Relaxed structures from a DFT study of an O vacancy holding one H in amorphous InGaZnO4 (cooled at 270 K/ps)

They can include metastable forms and reference structures, such as a clean host or a free molecule. Learned potentials proposed many of the starting structures, and made any amorphous part.

A periodic cell (24 Ga, 1 H, 24 In, 95 O and 24 Zn atoms, charge +1), relaxed in r2SCAN:
168
Lattice="12.8965 0 0 0 12.8965 0 0 0 12.8965" pbc="T T T"
O 0.605 0.564 0.011
O 12.261 7.098 0.024
In 6.306 8.14 0.031
In 0.414 8.881 0.045
O 0.629 4.658 0.14
Zn 10.409 7.689 0.108
O 6.164 2.31 0.254
In 0.029 2.562 0.259
Zn 5.453 4.349 0.379
Ga 3.128 7.437 0.514
In 3.387 11.038 0.511
In 10.021 0.212 0.573
O 6.82 5.851 0.638
O 10.482 9.531 0.679
Zn 8.617 10.064 0.688
Ga 0.165 11.885 0.73
O 5.22 10.166 0.785
O 9.895 6.023 1.233
In 11.909 5.41 1.26
O 4.738 7.558 1.311
Zn 3.381 1.915 1.442
O 9.154 1.931 1.412
O 4.422 12.89 1.408
O 7.4 8.902 1.62
O 1.686 11.359 1.608
In 6.34 11.749 1.577
O 8.516 11.833 1.585
O 11.47 11.918 1.62
O 11.647 3.381 1.739
O 4.119 3.931 1.673
In 2.171 4.714 1.69
O 1.843 6.812 1.725
O 1.508 2.599 1.792
In 7.207 2.269 1.995
O 12.818 9.207 2.275
Zn 6.584 5.81 2.518
Ga 11.082 10.017 2.459
Zn 4.901 9.094 2.576
Ga 10.339 2.6 2.676
O 6.806 0.473 2.965
Zn 0.626 7.477 3.118
Zn 1.405 10.258 3.145
O 12.05 6.165 3.203
O 6.789 3.818 3.263
Zn 10.112 6.764 3.291
O 3.1 9.305 3.34
Zn 7.958 8.45 3.356
O 9.992 8.734 3.422
O 10.51 0.92 3.518
O 3.473 1.911 3.509
O 8.15 6.47 3.507
O 5.406 11.11 3.485
O 5.113 5.816 3.735
In 8.697 12.509 3.712
In 4.717 0.209 3.783
O 2.059 4.453 3.783
In 1.295 2.337 3.887
In 4.678 3.747 3.868
O 0.69 0.151 4.096
O 9.625 3.487 4.087
O 10.831 11.156 4.05
O 6.056 8.566 4.332
O 8.065 10.566 4.313
Ga 11.794 12.72 4.315
Zn 11.855 4.884 4.696
O 12.288 2.958 4.755
In 8.236 4.867 4.885
Ga 6.33 10.344 4.908
O 1.328 7.702 4.983
Ga 3.006 8.72 5.033
O 5.464 1.777 5.13
Ga 5.604 6.903 5.12
O 0.927 10.451 5.094
O 10.25 5.845 5.342
O 8.489 0.864 5.419
In 9.733 9.829 5.415
O 3.417 12.57 5.426
In 2.397 5.537 5.492
Ga 1.61 12.17 5.482
In 10.196 2.108 5.636
O 3.848 7.156 5.67
Zn 3.655 1.964 5.946
O 3.941 4.039 5.935
O 1.626 2.181 6.038
O 11.468 8.707 6.016
O 11.462 0.391 6.086
Ga 7.017 1.757 6.105
O 6.918 6.115 6.121
Ga 0.379 8.939 6.075
O 0.332 5.041 6.254
O 7.776 3.429 6.425
Ga 10.49 7.196 6.547
O 8.914 8.148 6.514
O 6.083 11.094 6.511
Ga 0.042 3.172 6.59
O 3.297 9.592 6.609
Zn 4.179 11.32 6.848
O 9.277 11.162 6.968
O 11.054 3.298 7.134
O 1.322 12.4 7.268
Zn 6.88 4.673 7.648
O 2.601 5.68 7.623
Ga 7.624 7.377 7.608
Zn 3.831 7.864 7.572
Zn 7.508 11.826 7.617
O 6.665 0.875 7.678
In 10.952 12.038 7.653
O 5.822 7.936 7.753
O 0.695 8.284 7.796
Zn 1.875 1.272 7.914
Ga 3.789 4.175 7.882
O 3.753 2.145 7.974
In 0.603 6.203 8.011
O 11.293 6.639 8.161
O 8.464 5.712 8.255
O 0.549 2.751 8.434
In 10.248 4.721 8.469
O 5.297 4.888 8.616
O 12.268 10.694 8.581
O 4.155 12.363 8.56
Ga 5.159 1.033 8.686
Ga 1.019 11.472 8.836
O 10.593 0.441 9.22
O 7.743 8.443 9.211
In 12.093 8.675 9.289
O 3.784 7.756 9.494
O 7.842 11.891 9.534
Ga 5.804 8.473 9.554
O 2.289 10.414 9.597
O 0.899 0.236 9.71
O 3.049 4.084 9.772
In 12.062 1.725 9.912
Ga 1.254 3.812 9.859
O 0.376 5.384 9.9
O 10.789 3.497 10.043
Ga 3.901 11.216 9.962
O 5.364 10.172 10.186
Ga 9.069 0.091 10.266
O 5.428 1.554 10.425
In 4.438 5.907 10.442
Zn 2.382 8.618 10.45
O 10.486 9.121 10.502
Ga 8.747 8.49 10.68
O 0.566 8.13 10.789
O 8.468 1.701 10.882
Zn 4.115 2.96 10.918
Zn 6.881 11.12 11.004
O 0.764 2.552 11.1
O 5.87 7.374 11.073
Zn 6.905 2.824 11.338
In 1.988 0.685 11.415
O 5.441 4.3 11.385
Ga 9.766 2.886 11.464
Zn 0.832 6.193 11.639
O 3.531 12.101 11.569
Zn 10.92 10.556 11.742
O 9.713 12.034 11.746
O 9.022 7.064 11.809
O 7.763 9.591 11.861
O 2.874 6.295 11.966
O 8.526 4.034 12.081
O 11.089 1.773 12.164
O 12.789 10.729 12.192
Zn 5.116 0.716 12.334
O 3.392 1.881 12.348
H 6.415 12.293 12.257
O 2.521 9.087 12.683
Ga 8.523 5.643 12.882

A periodic cell (24 Ga, 1 H, 24 In, 95 O and 24 Zn atoms, charge +1), relaxed in HSE06:
168
Lattice="12.8965 0 0 0 12.8965 0 0 0 12.8965" pbc="T T T"
O 0.595 0.566 0.012
O 12.284 7.097 0.032
In 6.315 8.106 0.029
In 0.417 8.886 0.032
Zn 10.426 7.68 0.105
O 6.162 2.322 0.242
O 0.631 4.646 0.168
In 0.026 2.559 0.27
Zn 5.438 4.348 0.383
Ga 3.12 7.434 0.502
In 3.381 11.043 0.516
In 10.012 0.203 0.579
O 6.833 5.842 0.639
O 10.462 9.523 0.692
Zn 8.594 10.054 0.715
Ga 0.158 11.888 0.734
O 5.207 10.194 0.812
O 9.908 6.016 1.216
In 11.908 5.398 1.257
O 4.733 7.564 1.279
O 4.403 0.018 1.436
O 9.16 1.907 1.429
Zn 3.368 1.915 1.453
O 7.379 8.872 1.619
O 1.683 11.366 1.603
In 6.316 11.778 1.581
O 8.487 11.836 1.588
O 11.457 11.919 1.606
O 11.63 3.372 1.732
O 4.105 3.928 1.693
In 2.159 4.696 1.729
O 1.869 6.785 1.725
O 1.496 2.586 1.813
In 7.215 2.265 1.963
O 12.825 9.201 2.264
Zn 6.623 5.773 2.525
Ga 11.09 10.005 2.462
Zn 4.911 9.088 2.561
Ga 10.342 2.588 2.69
O 6.8 0.497 2.952
Zn 0.637 7.459 3.1
Zn 1.419 10.244 3.133
O 6.8 3.795 3.23
O 12.05 6.158 3.186
Zn 10.128 6.767 3.298
O 3.118 9.303 3.344
Zn 7.96 8.426 3.351
O 9.981 8.735 3.424
O 10.501 0.899 3.527
O 3.465 1.938 3.55
O 8.173 6.445 3.513
O 5.423 11.146 3.5
O 5.139 5.792 3.738
In 8.668 12.537 3.706
In 4.71 0.225 3.784
O 1.948 4.476 3.801
In 1.281 2.342 3.906
In 4.732 3.726 3.879
O 0.681 0.157 4.124
O 9.618 3.47 4.096
O 10.882 11.124 4.052
O 6.073 8.571 4.327
O 8.086 10.601 4.324
Ga 11.789 12.709 4.33
Zn 11.879 4.891 4.696
O 12.272 2.949 4.762
In 8.27 4.877 4.91
Ga 6.348 10.353 4.896
O 1.332 7.704 4.975
Ga 3.005 8.713 5.03
O 5.475 1.784 5.117
Ga 5.61 6.901 5.105
O 0.959 10.44 5.096
O 10.261 5.852 5.339
O 8.49 0.88 5.416
In 9.745 9.84 5.411
O 3.418 12.578 5.423
In 2.402 5.521 5.494
Ga 1.616 12.164 5.486
In 10.206 2.098 5.632
O 3.853 7.147 5.66
Zn 3.646 1.968 5.926
O 3.941 4.037 5.914
O 1.607 2.201 6.049
O 11.47 8.706 6
O 11.443 0.377 6.095
Ga 7.019 1.768 6.103
O 6.931 6.138 6.112
Ga 0.377 8.932 6.061
O 0.317 5.041 6.266
O 7.743 3.45 6.412
Ga 10.499 7.202 6.547
O 8.931 8.16 6.519
O 6.098 11.073 6.508
Ga 0.023 3.18 6.597
O 3.318 9.593 6.592
Zn 4.199 11.328 6.841
O 9.301 11.158 6.973
O 11.031 3.3 7.126
O 1.332 12.399 7.27
Zn 6.867 4.706 7.64
O 2.574 5.64 7.605
Ga 7.644 7.391 7.61
Zn 3.873 7.901 7.556
Zn 7.517 11.822 7.614
O 6.655 0.88 7.664
In 10.954 12.04 7.67
O 5.847 7.94 7.769
O 0.666 8.273 7.786
Zn 1.859 1.284 7.906
Ga 3.776 4.162 7.876
O 3.752 2.14 7.954
In 0.596 6.2 8.009
O 8.472 5.715 8.243
O 11.29 6.624 8.151
O 0.521 2.748 8.442
In 10.247 4.723 8.462
O 5.276 4.883 8.61
O 12.279 10.709 8.586
O 4.175 12.355 8.569
Ga 5.156 1.036 8.678
Ga 1.03 11.485 8.841
O 10.61 0.435 9.237
O 7.753 8.436 9.226
In 12.107 8.699 9.295
O 3.79 7.747 9.476
O 7.85 11.903 9.537
Ga 5.816 8.47 9.564
O 2.294 10.421 9.6
O 0.915 0.246 9.716
O 3.033 4.066 9.76
In 12.057 1.732 9.927
Ga 1.243 3.805 9.856
O 0.387 5.386 9.894
O 10.781 3.501 10.029
Ga 3.903 11.22 9.972
O 5.359 10.167 10.19
Ga 9.073 0.1 10.27
O 5.421 1.567 10.412
In 4.431 5.911 10.425
Zn 2.385 8.609 10.434
O 10.496 9.121 10.499
Ga 8.761 8.487 10.687
O 0.564 8.145 10.782
O 8.47 1.715 10.856
Zn 4.11 2.967 10.917
Zn 6.894 11.097 10.989
O 0.748 2.556 11.106
O 5.86 7.371 11.074
Zn 6.9 2.833 11.327
In 1.976 0.685 11.427
Ga 9.766 2.888 11.449
O 5.417 4.317 11.388
Zn 0.831 6.188 11.64
O 3.512 12.097 11.578
O 9.034 7.059 11.806
Zn 10.9 10.553 11.762
O 9.708 12.048 11.752
O 2.865 6.33 11.928
O 7.767 9.577 11.869
O 8.534 4.032 12.079
O 11.082 1.782 12.16
O 12.772 10.725 12.209
Zn 5.103 0.732 12.324
O 3.378 1.877 12.34
H 6.401 12.295 12.288
O 2.509 9.092 12.705
Ga 8.533 5.639 12.874

A periodic cell (24 Ga, 24 In, 96 O and 24 Zn atoms), relaxed in r2SCAN:
168
Lattice="12.8965 0 0 0 12.8965 0 0 0 12.8965" pbc="T T T"
O 0.61 0.562 0.008
O 12.259 7.093 0.023
In 6.248 8.171 0.033
Zn 10.405 7.684 0.082
In 0.399 8.89 0.052
O 0.613 4.649 0.151
O 6.144 2.444 0.267
In 0.015 2.553 0.267
Zn 5.421 4.376 0.397
Ga 3.105 7.438 0.516
In 3.377 11.08 0.537
In 9.97 0.17 0.6
O 6.808 5.883 0.625
O 10.469 9.52 0.66
Zn 8.592 10.05 0.688
Ga 0.144 11.882 0.706
O 5.156 10.133 0.837
O 9.876 6.028 1.224
In 11.89 5.407 1.26
O 4.71 7.525 1.327
O 9.16 1.933 1.387
Zn 3.357 1.88 1.462
In 6.343 11.777 1.511
O 4.28 0.028 1.562
O 7.38 8.883 1.618
O 1.641 11.319 1.594
O 11.469 11.902 1.622
O 4.089 3.922 1.711
In 2.146 4.706 1.712
O 1.823 6.81 1.725
O 8.593 11.766 1.679
O 1.503 2.576 1.794
O 11.646 3.378 1.76
In 7.212 2.263 1.972
O 12.788 9.194 2.275
Ga 11.055 10.03 2.447
Zn 6.564 5.842 2.504
Zn 4.875 9.106 2.583
Ga 10.329 2.584 2.675
O 6.806 0.475 2.941
Zn 0.602 7.466 3.114
Zn 1.369 10.247 3.145
O 6.812 3.832 3.238
O 12.006 6.182 3.195
Zn 10.078 6.778 3.268
O 3.072 9.311 3.345
Zn 7.931 8.481 3.366
O 9.972 8.745 3.411
O 10.496 0.909 3.517
O 8.124 6.491 3.511
O 5.418 11.114 3.485
O 3.41 1.971 3.622
In 4.678 0.202 3.747
O 5.102 5.8 3.739
In 8.669 12.48 3.728
O 1.81 4.517 3.78
In 1.238 2.359 3.896
In 4.743 3.717 3.881
O 0.667 0.157 4.105
O 9.583 3.464 4.072
O 10.827 11.144 4.066
O 6.015 8.56 4.341
O 8.045 10.53 4.349
Ga 11.773 12.715 4.329
Zn 11.861 4.896 4.678
O 12.224 2.955 4.769
In 8.222 4.867 4.867
Ga 6.298 10.341 4.917
O 1.307 7.702 4.98
Ga 2.988 8.717 5.032
O 5.468 1.784 5.093
Ga 5.579 6.895 5.122
O 0.901 10.452 5.097
O 10.229 5.825 5.334
O 8.481 0.842 5.425
In 9.729 9.813 5.421
O 3.4 12.571 5.42
In 2.356 5.531 5.475
Ga 1.593 12.169 5.479
In 10.174 2.109 5.631
O 3.82 7.148 5.669
Zn 3.606 1.959 5.879
O 3.902 4.046 5.894
O 11.453 8.678 6.006
O 11.438 0.391 6.097
Ga 7.005 1.742 6.088
O 1.565 2.203 6.051
O 6.897 6.106 6.118
Ga 0.359 8.936 6.072
O 0.28 5.044 6.272
O 7.751 3.42 6.404
Ga 10.472 7.17 6.545
O 8.9 8.128 6.516
O 6.056 11.072 6.531
Ga 12.885 3.178 6.609
O 3.282 9.598 6.602
Zn 4.157 11.335 6.859
O 9.265 11.146 6.967
O 11.008 3.286 7.155
O 1.317 12.406 7.265
Zn 6.857 4.654 7.635
O 2.567 5.663 7.603
Ga 7.605 7.358 7.604
Zn 3.812 7.879 7.568
Zn 7.488 11.803 7.627
O 6.635 0.859 7.652
In 10.917 12.047 7.671
O 5.802 7.926 7.753
O 0.674 8.282 7.791
Zn 1.846 1.289 7.899
O 3.725 2.151 7.917
Ga 3.76 4.166 7.855
In 0.58 6.204 8.018
O 11.268 6.632 8.166
O 8.437 5.691 8.254
O 0.51 2.751 8.45
In 10.228 4.717 8.495
O 5.268 4.88 8.59
O 12.258 10.701 8.567
O 4.129 12.381 8.573
Ga 5.133 1.058 8.657
Ga 1.008 11.479 8.834
O 10.571 0.444 9.237
O 7.73 8.421 9.203
In 12.081 8.687 9.287
O 3.745 7.756 9.484
Ga 5.798 8.484 9.548
O 7.856 11.863 9.521
O 2.283 10.407 9.565
O 0.88 0.239 9.713
O 3.019 4.085 9.748
In 12.044 1.713 9.943
Ga 1.227 3.812 9.861
O 0.358 5.389 9.909
Ga 3.89 11.215 9.968
O 10.797 3.513 10.069
O 5.359 10.179 10.161
Ga 9.027 0.097 10.283
O 5.426 1.652 10.359
In 4.405 5.925 10.424
Zn 2.368 8.635 10.475
O 10.463 9.129 10.478
Ga 8.734 8.47 10.674
O 8.458 1.74 10.835
O 0.545 8.138 10.785
Zn 4.095 2.998 10.914
Zn 6.877 11.133 11.035
O 0.765 2.553 11.111
O 5.836 7.391 11.069
Zn 6.894 2.862 11.331
In 1.992 0.693 11.409
O 5.401 4.35 11.391
Ga 9.758 2.884 11.475
Zn 0.816 6.198 11.646
O 3.465 12.072 11.567
O 9.073 7.014 11.746
Zn 10.895 10.55 11.729
O 9.718 12.044 11.744
O 7.756 9.543 11.864
O 2.845 6.302 11.96
O 8.517 4.04 12.08
O 11.084 1.769 12.164
O 12.766 10.726 12.17
Zn 5.161 0.8 12.278
O 3.42 1.87 12.336
O 6.531 12.397 12.436
O 2.503 9.084 12.675
Ga 8.504 5.656 12.866

A periodic cell (24 Ga, 1 H, 24 In, 95 O and 24 Zn atoms, charge +1), relaxed in r2SCAN:
168
Lattice="12.8965 0 0 0 12.8965 0 0 0 12.8965" pbc="T T T"
O 0.685 0.567 0.035
O 12.279 7.103 0.039
In 6.24 8.179 0.027
Ga 8.542 5.721 0.082
Zn 10.437 7.722 0.119
In 0.418 8.904 0.058
O 0.621 4.652 0.155
O 6.196 2.419 0.333
In 0.03 2.553 0.258
Zn 5.375 4.385 0.454
Ga 3.128 7.419 0.532
In 3.401 11.019 0.521
In 10.034 0.166 0.623
O 6.806 5.811 0.646
O 10.49 9.561 0.666
Zn 8.597 10.032 0.721
Ga 0.181 11.882 0.699
O 5.238 10.148 0.789
In 11.908 5.421 1.276
O 9.911 6.096 1.297
O 4.73 7.549 1.347
In 6.405 11.915 1.29
O 9.175 1.928 1.377
O 4.188 0.074 1.546
Zn 3.291 1.889 1.488
O 7.501 8.719 1.556
O 1.662 11.252 1.565
O 11.522 11.918 1.642
O 11.638 3.386 1.722
O 4.06 3.887 1.724
In 2.132 4.717 1.736
O 1.836 6.813 1.735
O 8.625 11.773 1.654
O 1.484 2.591 1.806
In 7.265 2.269 2.075
O 12.797 9.188 2.281
Zn 6.573 5.865 2.53
Ga 11.075 10.028 2.464
Zn 4.894 9.166 2.581
Ga 10.35 2.586 2.668
O 6.808 0.454 2.95
Zn 0.614 7.474 3.126
O 12.034 6.18 3.215
Zn 1.382 10.238 3.154
O 6.809 3.846 3.284
Zn 10.099 6.79 3.302
O 3.084 9.301 3.349
Zn 7.944 8.484 3.369
O 9.993 8.748 3.431
O 5.437 11.1 3.416
O 10.511 0.91 3.505
O 8.133 6.493 3.537
In 4.687 0.173 3.728
O 3.391 1.959 3.658
O 5.089 5.793 3.735
In 8.678 12.457 3.717
O 1.819 4.504 3.801
In 1.221 2.351 3.906
In 4.737 3.712 3.896
O 0.677 0.148 4.096
O 9.565 3.444 4.057
O 10.818 11.151 4.068
O 6.027 8.556 4.329
O 8.063 10.511 4.346
Ga 11.782 12.712 4.316
Zn 11.896 4.911 4.696
O 12.22 2.968 4.771
In 8.245 4.873 4.879
Ga 6.302 10.353 4.872
O 1.317 7.681 4.994
Ga 3.002 8.675 5.024
O 5.467 1.786 5.075
Ga 5.598 6.888 5.111
O 0.899 10.44 5.095
O 8.496 0.826 5.416
O 10.252 5.82 5.358
In 9.742 9.807 5.437
O 3.408 12.536 5.412
In 2.361 5.522 5.493
Ga 1.596 12.153 5.472
In 10.188 2.106 5.619
O 3.839 7.117 5.666
Zn 3.576 1.948 5.838
O 3.899 4.029 5.92
Ga 7.024 1.762 6.028
O 11.47 8.684 6.035
O 11.45 0.391 6.089
O 1.547 2.185 6.059
O 6.907 6.098 6.125
Ga 0.383 8.927 6.087
O 0.306 5.038 6.3
O 7.784 3.416 6.409
O 8.921 8.126 6.544
O 6.065 11.07 6.499
Ga 12.888 3.176 6.62
Ga 10.496 7.171 6.566
O 3.251 9.531 6.616
Zn 4.148 11.235 6.804
O 9.284 11.145 7
O 11.021 3.265 7.165
O 1.288 12.381 7.257
Zn 7.525 11.856 7.539
O 6.644 0.86 7.588
Zn 6.884 4.65 7.638
O 2.605 5.672 7.637
Ga 7.614 7.356 7.612
Zn 3.798 7.798 7.575
In 10.954 12.053 7.668
O 5.801 7.88 7.762
O 0.687 8.276 7.812
Zn 1.815 1.263 7.887
O 3.708 2.108 7.904
Ga 3.79 4.159 7.855
In 0.6 6.197 8.046
O 11.289 6.616 8.187
O 8.447 5.694 8.282
Ga 5.062 0.936 8.441
O 0.542 2.762 8.465
In 10.239 4.708 8.484
O 4.096 12.282 8.513
O 5.304 4.826 8.624
O 12.26 10.707 8.607
Ga 1.025 11.462 8.84
O 10.582 0.471 9.234
O 7.722 8.44 9.223
In 12.096 8.686 9.305
O 3.769 7.725 9.508
O 7.782 12.062 9.503
Ga 5.769 8.415 9.551
O 2.285 10.389 9.594
O 0.921 0.234 9.71
O 3.107 4.012 9.772
In 12.096 1.716 9.922
Ga 1.302 3.794 9.884
O 0.439 5.37 9.932
Ga 3.898 11.187 9.972
O 10.823 3.496 10.058
O 5.505 1.389 10.232
H 6.482 1.379 10.227
O 5.363 10.136 10.157
Ga 9.068 0.168 10.295
In 4.419 5.878 10.447
Zn 2.379 8.612 10.478
O 10.466 9.134 10.482
Ga 8.759 8.426 10.677
O 0.56 8.119 10.799
Zn 7.014 10.942 10.784
O 8.403 1.809 10.869
Zn 4.258 2.924 10.889
O 0.81 2.536 11.124
O 5.864 7.339 11.082
In 2.039 0.679 11.412
O 5.487 4.299 11.42
Ga 9.83 2.882 11.481
Zn 7.092 3.155 11.639
O 3.528 12.06 11.572
Zn 0.836 6.192 11.67
Zn 10.887 10.57 11.73
O 9.671 12.062 11.745
O 9.092 7.026 11.798
O 7.784 9.563 11.851
O 2.898 6.242 11.998
O 11.116 1.722 12.145
O 8.711 4.098 12.199
O 12.766 10.736 12.159
O 3.519 1.851 12.284
Zn 5.175 0.75 12.607
O 2.531 9.053 12.657

A periodic cell (24 Ga, 1 H, 24 In, 95 O and 24 Zn atoms, charge +1), relaxed in HSE06:
168
Lattice="12.8965 0 0 0 12.8965 0 0 0 12.8965" pbc="T T T"
O 0.67 0.581 0.041
Ga 8.541 5.741 0.075
O 12.319 7.11 0.051
Zn 10.473 7.712 0.091
In 6.25 8.2 0.051
In 0.441 8.915 0.06
O 0.627 4.649 0.175
O 6.189 2.425 0.298
In 0.022 2.564 0.258
Zn 5.363 4.375 0.445
Ga 3.139 7.438 0.547
In 3.444 11.054 0.55
In 10.069 0.174 0.631
O 6.81 5.774 0.656
O 10.523 9.55 0.679
Ga 0.21 11.891 0.728
Zn 8.63 9.977 0.756
O 5.305 10.244 0.88
In 6.525 12.024 0.997
In 11.912 5.419 1.271
O 9.93 6.098 1.272
O 4.735 7.632 1.347
O 9.147 1.897 1.389
O 4.193 0.096 1.507
Zn 3.27 1.886 1.486
O 7.569 8.622 1.539
O 1.701 11.286 1.587
O 8.64 11.757 1.616
O 11.54 11.932 1.644
O 11.597 3.387 1.689
O 4.044 3.878 1.717
O 1.864 6.785 1.737
O 1.46 2.591 1.819
In 2.127 4.702 1.758
In 7.228 2.224 2.045
O 12.816 9.19 2.286
Zn 6.616 5.789 2.542
Ga 11.09 10.001 2.477
Zn 4.887 9.241 2.633
Ga 10.327 2.586 2.659
O 6.767 0.36 2.821
Zn 0.64 7.46 3.121
O 12.043 6.171 3.201
Zn 1.399 10.239 3.158
O 6.795 3.776 3.259
Zn 10.107 6.785 3.289
O 3.039 9.209 3.33
Zn 7.923 8.439 3.38
O 9.974 8.742 3.44
O 10.496 0.898 3.479
O 8.157 6.436 3.544
O 3.388 1.938 3.645
In 4.679 0.135 3.686
O 5.113 5.745 3.735
O 5.252 11.041 3.669
In 8.629 12.44 3.671
O 1.826 4.493 3.814
In 1.224 2.342 3.916
In 4.739 3.675 3.893
O 0.656 0.145 4.113
O 9.576 3.447 4.062
O 10.819 11.13 4.051
Ga 11.76 12.7 4.292
O 6.075 8.524 4.352
O 8.036 10.533 4.367
Zn 11.893 4.909 4.696
O 12.223 2.958 4.754
In 8.272 4.866 4.916
O 5.479 1.737 5.023
O 1.304 7.671 5.013
Ga 2.989 8.652 5.026
Ga 6.3 10.313 4.967
Ga 5.6 6.857 5.095
O 0.921 10.437 5.11
O 8.474 0.845 5.33
O 10.257 5.825 5.365
In 9.726 9.82 5.435
O 3.38 12.59 5.446
In 2.375 5.492 5.502
Ga 1.578 12.163 5.491
In 10.19 2.079 5.584
O 3.846 7.099 5.664
Zn 3.583 1.896 5.822
O 3.908 3.994 5.911
Ga 7.014 1.744 6.009
O 11.457 8.699 6.024
O 11.411 0.364 6.067
O 1.534 2.191 6.059
O 6.911 6.099 6.125
Ga 0.367 8.924 6.081
O 0.295 5.029 6.298
O 7.739 3.408 6.394
O 8.924 8.131 6.549
Ga 12.872 3.174 6.606
Ga 10.498 7.184 6.563
O 3.28 9.532 6.591
O 6.083 10.971 6.619
Zn 4.16 11.257 6.787
O 9.301 11.144 7.01
O 10.998 3.251 7.127
O 1.248 12.394 7.268
O 6.633 0.838 7.565
Zn 6.862 4.662 7.631
O 2.576 5.63 7.616
Ga 7.633 7.355 7.627
Zn 3.857 7.847 7.565
Zn 7.526 11.799 7.618
In 10.959 12.056 7.671
O 5.832 7.873 7.807
O 0.646 8.267 7.81
Zn 1.804 1.277 7.879
O 3.71 2.099 7.896
Ga 3.776 4.143 7.85
In 0.59 6.193 8.031
O 11.284 6.588 8.165
O 8.448 5.679 8.267
Ga 5.064 0.931 8.435
In 10.237 4.699 8.444
O 0.514 2.762 8.461
O 4.093 12.287 8.524
O 5.28 4.82 8.626
O 12.259 10.722 8.624
Ga 1.022 11.479 8.852
O 10.594 0.47 9.233
O 7.748 8.436 9.24
In 12.117 8.712 9.328
O 3.779 7.736 9.498
Ga 5.811 8.455 9.578
O 2.283 10.402 9.598
O 7.789 12.06 9.561
O 0.92 0.246 9.721
O 3.077 4.013 9.751
In 12.085 1.727 9.921
Ga 1.279 3.797 9.873
O 0.452 5.389 9.924
O 10.81 3.499 10.02
Ga 3.891 11.196 9.98
O 5.513 1.413 10.216
H 6.487 1.4 10.215
O 5.366 10.165 10.192
Ga 9.084 0.179 10.305
In 4.432 5.913 10.436
Zn 2.394 8.615 10.481
O 10.491 9.139 10.508
Ga 8.765 8.477 10.7
O 8.406 1.825 10.849
O 0.571 8.146 10.81
Zn 4.245 2.96 10.857
Zn 6.946 11.06 10.927
O 0.778 2.548 11.118
O 5.854 7.38 11.108
In 2.01 0.681 11.419
O 5.471 4.325 11.408
Ga 9.826 2.902 11.453
Zn 7.097 3.191 11.627
O 3.505 12.067 11.581
Zn 0.857 6.196 11.674
O 9.08 7.06 11.807
Zn 10.91 10.585 11.755
O 9.723 12.099 11.752
O 7.784 9.6 11.871
O 2.913 6.295 11.982
O 11.107 1.756 12.138
O 3.478 1.88 12.237
O 8.72 4.126 12.171
O 12.788 10.744 12.196
Zn 5.116 0.799 12.513
O 2.545 9.082 12.695
